Relaxed surfaces of Ni3GeSi5 (P3m1)

Miller indices refer to the conventional cell with roughly a = 3.8 Å, c = 9.5 Å. A slab's termination, or an adsorbate's site, needn't be the most stable one. Unless it was free, the lattice is the bulk crystal's, which may come from another functional.

A (0001) slab (1 Ge, 3 Ni and 5 Si atoms), relaxed in r2SCAN with the first 5 atoms held:
9
Lattice="3.8383 0 0 -1.9191 3.3241 0 0 0 21.8365" pbc="T T F"
Ge 0 0 5.761
Ni 1.919 1.108 6.673
Si 0 2.216 7.341
Si 1.919 1.108 8.917
Ni 0 2.216 9.714
Si 0 0 10.463
Si 0 2.216 12.064
Ni 0 0 12.755
Si 1.919 1.108 13.454

A (0001) slab with CO added as an adsorbate (1 C, 3 Ge, 9 Ni, 1 O and 15 Si atoms), relaxed in r2SCAN with the first 15 atoms held:
29
Lattice="0 6.6481 0 -5.7574 3.3241 0 0 0 21.8365" pbc="T T F"
Si -1.919 1.108 5.869
Si -3.838 4.432 5.869
Si 0 4.432 5.869
Ni 0 0 6.57
Ni -1.919 3.324 6.57
Ni -3.838 6.648 6.57
Si -3.838 2.216 7.267
Si 0 2.216 7.267
Si -1.919 5.54 7.267
Si 0 0 8.854
Si -1.919 3.324 8.854
Si -3.838 6.648 8.854
Ni -3.838 2.216 9.622
Ni 0 2.216 9.622
Ni -1.919 5.54 9.622
Si -1.919 1.108 10.376
Si -3.838 4.432 10.376
Si 0 4.432 10.507
Si 0 2.251 11.978
Si -1.889 5.523 11.978
Si -3.868 8.847 11.978
Ni -1.919 1.108 12.592
Ni -3.838 4.432 12.592
Ni 0 4.432 12.891
Ge 0 0.195 13.665
Ge -2.088 3.226 13.665
Ge -3.669 6.55 13.665
C -0.001 4.432 14.698
O -0.001 4.432 15.853

A (0001) slab with CO added as an adsorbate (1 C, 3 Ge, 9 Ni, 1 O and 15 Si atoms), relaxed in r2SCAN with the first 15 atoms held:
29
Lattice="0 6.6481 0 -5.7574 3.3241 0 0 0 21.8365" pbc="T T F"
Ge 0 0 5.761
Ge -1.919 3.324 5.761
Ge -3.838 6.648 5.761
Ni -1.919 1.108 6.673
Ni -3.838 4.432 6.673
Ni 0 4.432 6.673
Si -3.838 2.216 7.341
Si 0 2.216 7.341
Si -1.919 5.54 7.341
Si -1.919 1.108 8.917
Si -3.838 4.432 8.917
Si 0 4.432 8.917
Ni -3.838 2.216 9.714
Ni 0 2.216 9.714
Ni -1.919 5.54 9.714
Si -5.757 3.325 10.475
Si -1.92 3.324 10.475
Si -3.838 6.647 10.475
Si -0.036 2.236 12.073
Si -1.886 5.56 12.073
Si -3.84 8.824 12.073
Ni -5.745 3.333 12.753
Ni -1.934 3.332 12.753
Ni -3.84 6.632 12.753
Si -3.839 4.432 13.424
Si -1.921 1.108 13.525
Si -0.001 4.433 13.525
C -3.839 4.434 15.264
O -3.841 4.436 16.407
